Relaxed structures: Pa-3 CuS2(100) on P-62m TaN(11-20)

3 cells of CuS2(100) on 4 of TaN(11-20), with [010] along [0001]; the film is strained by +4.1% and +0.9% in the plane and −2.2% along its normal. The learned potential PET-MAD placed the film on the substrate, for up to three pairs of terminations. DFT then relaxed up to 6 Å on each side of the interface, with the rest of the substrate held and the rest of the film rigid, and the same atoms of each slab alone.

The interface (24 Cu, 60 N, 48 S and 60 Ta atoms), relaxed in r2SCAN+rVV10:
192
Lattice="5.81 0 0 0 17.9882 0 0 0 36" pbc="T T F"
Ta 0.001 0.013 6.516
Ta 2.905 0.013 6.516
Ta 0.001 9.007 6.516
Ta 2.905 9.007 6.516
N 0.002 4.512 6.771
N 2.907 4.512 6.771
N 0.002 13.506 6.771
N 2.907 13.506 6.771
Ta 1.455 2.999 6.871
Ta 4.36 2.999 6.871
Ta 1.452 6.022 6.863
Ta 4.357 6.022 6.863
Ta 1.455 11.993 6.871
Ta 4.36 11.993 6.871
Ta 1.452 15.016 6.863
Ta 4.357 15.016 6.863
N 0.003 1.608 7.711
N 2.908 1.608 7.711
N 0 7.407 7.706
N 2.905 7.407 7.706
N 0.003 10.602 7.711
N 2.908 10.602 7.711
N 0 16.401 7.706
N 2.905 16.401 7.706
Ta 0 4.498 9.148
Ta 2.905 4.498 9.148
Ta 0 13.492 9.148
Ta 2.905 13.492 9.148
Ta 1.455 1.494 9.31
Ta 4.36 1.494 9.31
Ta 1.454 7.506 9.31
Ta 4.359 7.506 9.31
Ta 1.455 10.488 9.31
Ta 4.36 10.488 9.31
Ta 1.454 16.5 9.31
Ta 4.359 16.5 9.31
N 0.001 0.003 9.873
N 2.906 0.003 9.873
N 0.001 8.997 9.873
N 2.906 8.997 9.873
N 0.001 2.785 10.257
N 2.905 2.785 10.257
N 0.002 6.211 10.254
N 2.906 6.211 10.254
N 0.001 11.779 10.257
N 2.905 11.779 10.257
N 0.002 15.205 10.254
N 2.906 15.205 10.254
Ta 0 0 11.87
Ta 2.905 0 11.87
Ta 1.452 2.998 11.87
Ta 4.357 2.998 11.87
Ta 1.452 5.996 11.87
Ta 4.357 5.996 11.87
Ta 0 8.994 11.87
Ta 2.905 8.994 11.87
Ta 1.452 11.992 11.87
Ta 4.357 11.992 11.87
Ta 1.452 14.99 11.87
Ta 4.357 14.99 11.87
N 0 4.497 12.427
N 2.905 4.497 12.427
N 0 13.491 12.427
N 2.905 13.491 12.427
N 0 1.766 12.89
N 2.905 1.766 12.89
N 0 7.228 12.89
N 2.905 7.228 12.89
N 0 10.76 12.89
N 2.905 10.76 12.89
N 0 16.222 12.89
N 2.905 16.222 12.89
Ta 1.457 1.499 14.462
Ta 4.364 1.501 14.469
Ta 0.004 4.497 14.482
Ta 2.906 4.498 14.481
Ta 1.448 7.493 14.472
Ta 4.354 7.495 14.465
Ta 1.446 10.495 14.469
Ta 4.353 10.493 14.462
Ta 2.904 13.492 14.481
Ta 5.806 13.491 14.482
Ta 1.455 16.489 14.465
Ta 4.362 16.487 14.472
N 0.006 0 15.042
N 2.912 -0.001 15.039
N 2.898 8.993 15.04
N 5.803 8.994 15.042
N 0.004 2.727 15.456
N 2.923 2.734 15.463
N 0.002 6.264 15.454
N 2.893 6.26 15.47
N 2.887 11.728 15.463
N 5.806 11.721 15.456
N 2.917 15.255 15.47
N 5.808 15.259 15.454
Ta 0.035 0.003 17.114
Ta 1.477 2.962 17.097
Ta 4.346 6.023 17.1
Ta 2.903 8.982 17.107
Ta 5.775 8.998 17.115
Ta 4.333 11.957 17.097
Ta 1.464 15.017 17.1
Ta 2.907 17.976 17.107
Ta 4.368 2.957 17.181
Ta 1.456 6.03 17.182
Ta 1.442 11.952 17.18
Ta 4.354 15.024 17.182
N 0.003 4.501 17.515
N 5.808 13.495 17.515
N 2.916 4.492 17.58
N 2.894 13.486 17.58
N 0.074 1.787 17.923
N 5.766 7.221 17.913
N 5.736 10.781 17.923
N 0.043 16.215 17.913
N 2.898 1.739 17.956
N 2.924 7.227 17.98
N 2.912 10.733 17.956
N 2.886 16.222 17.98
S 4.92 2.875 19.932
S 4.952 8.76 19.877
S 0.89 11.869 19.932
S 0.857 17.754 19.877
S 0.913 5.687 19.989
S 4.896 14.681 19.989
Cu 4.421 0.523 20.588
Cu 1.384 3.453 20.638
Cu 4.416 6.467 20.609
Cu 1.389 9.517 20.587
Cu 4.426 12.447 20.638
Cu 1.393 15.462 20.608
S 2.047 1.079 20.962
S 2.062 7.019 21.025
S 3.763 10.073 20.962
S 3.747 16.013 21.025
S 3.721 4.105 21.062
S 2.089 13.1 21.063
S 4.967 1.129 22.782
S 0.819 4.113 22.832
S 4.979 7.133 22.803
S 0.843 10.123 22.781
S 4.991 13.108 22.833
S 0.831 16.128 22.802
Cu 1.458 0.516 23.273
Cu 4.337 3.52 23.318
Cu 1.466 6.522 23.307
Cu 4.352 9.51 23.272
Cu 1.472 12.514 23.319
Cu 4.343 15.516 23.306
S 2.031 2.935 23.948
S 3.768 5.968 23.943
S 2.048 8.954 23.919
S 3.779 11.93 23.948
S 2.041 14.962 23.943
S 3.761 17.948 23.919
S 4.947 2.958 25.554
S 0.863 5.955 25.555
S 4.947 8.954 25.554
S 0.863 11.951 25.555
S 4.947 14.95 25.554
S 0.863 17.948 25.555
Cu 4.386 0.543 26.177
Cu 1.42 3.544 26.174
Cu 4.386 6.539 26.177
Cu 1.42 9.54 26.174
Cu 4.386 12.535 26.177
Cu 1.42 15.536 26.174
S 2.071 1.158 26.666
S 3.738 4.156 26.664
S 2.071 7.154 26.666
S 3.738 10.152 26.664
S 2.071 13.15 26.666
S 3.738 16.148 26.664
S 4.96 1.018 28.544
S 0.847 4.016 28.544
S 4.96 7.013 28.544
S 0.847 10.012 28.544
S 4.96 13.01 28.544
S 0.847 16.008 28.544
Cu 1.56 0.446 28.797
Cu 4.242 3.456 28.799
Cu 1.56 6.442 28.797
Cu 4.242 9.452 28.799
Cu 1.56 12.438 28.797
Cu 4.242 15.448 28.799
S 2.096 2.772 29.576
S 3.712 5.765 29.577
S 2.096 8.768 29.576
S 3.712 11.761 29.577
S 2.096 14.764 29.576
S 3.712 17.757 29.577

The strained slab of Pa-3 CuS2(100) alone (24 Cu and 48 S atoms), relaxed in r2SCAN+rVV10:
72
Lattice="5.81 0 0 0 17.9882 0 0 0 23.04" pbc="T T F"
S 5.015 2.741 6.698
S 0.794 5.739 6.698
S 5.015 8.737 6.698
S 0.794 11.735 6.698
S 5.015 14.733 6.698
S 0.794 17.731 6.698
Cu 4.453 0.459 7.418
Cu 1.354 3.461 7.417
Cu 4.453 6.455 7.418
Cu 1.354 9.457 7.417
Cu 4.453 12.451 7.418
Cu 1.354 15.453 7.417
S 2.053 0.989 7.729
S 3.757 3.988 7.729
S 2.053 6.985 7.729
S 3.757 9.984 7.729
S 2.053 12.982 7.729
S 3.757 15.98 7.729
S 4.971 1.128 9.59
S 0.839 4.126 9.591
S 4.971 7.124 9.59
S 0.839 10.122 9.591
S 4.971 13.12 9.59
S 0.839 16.118 9.591
Cu 1.472 0.506 10.084
Cu 4.337 3.504 10.083
Cu 1.472 6.502 10.084
Cu 4.337 9.5 10.083
Cu 1.472 12.498 10.084
Cu 4.337 15.496 10.083
S 2.039 2.932 10.71
S 3.771 5.931 10.71
S 2.039 8.928 10.71
S 3.771 11.927 10.71
S 2.039 14.924 10.71
S 3.771 17.923 10.71
S 4.949 2.934 12.339
S 0.864 5.931 12.341
S 4.949 8.931 12.339
S 0.864 11.928 12.341
S 4.949 14.927 12.339
S 0.864 17.924 12.341
Cu 4.387 0.519 12.962
Cu 1.421 3.52 12.959
Cu 4.387 6.515 12.962
Cu 1.421 9.516 12.959
Cu 4.387 12.511 12.962
Cu 1.421 15.512 12.959
S 3.739 4.132 13.449
S 3.739 10.128 13.449
S 3.739 16.124 13.449
S 2.072 1.134 13.451
S 2.072 7.13 13.451
S 2.072 13.126 13.451
S 4.96 0.994 15.329
S 0.848 3.992 15.329
S 4.96 6.99 15.329
S 0.848 9.988 15.329
S 4.96 12.986 15.329
S 0.848 15.984 15.329
Cu 1.561 0.422 15.582
Cu 4.243 3.432 15.584
Cu 1.561 6.418 15.582
Cu 4.243 9.428 15.584
Cu 1.561 12.415 15.582
Cu 4.243 15.424 15.584
S 2.097 2.748 16.361
S 3.713 5.741 16.362
S 2.097 8.744 16.361
S 3.713 11.737 16.362
S 2.097 14.74 16.361
S 3.713 17.733 16.362
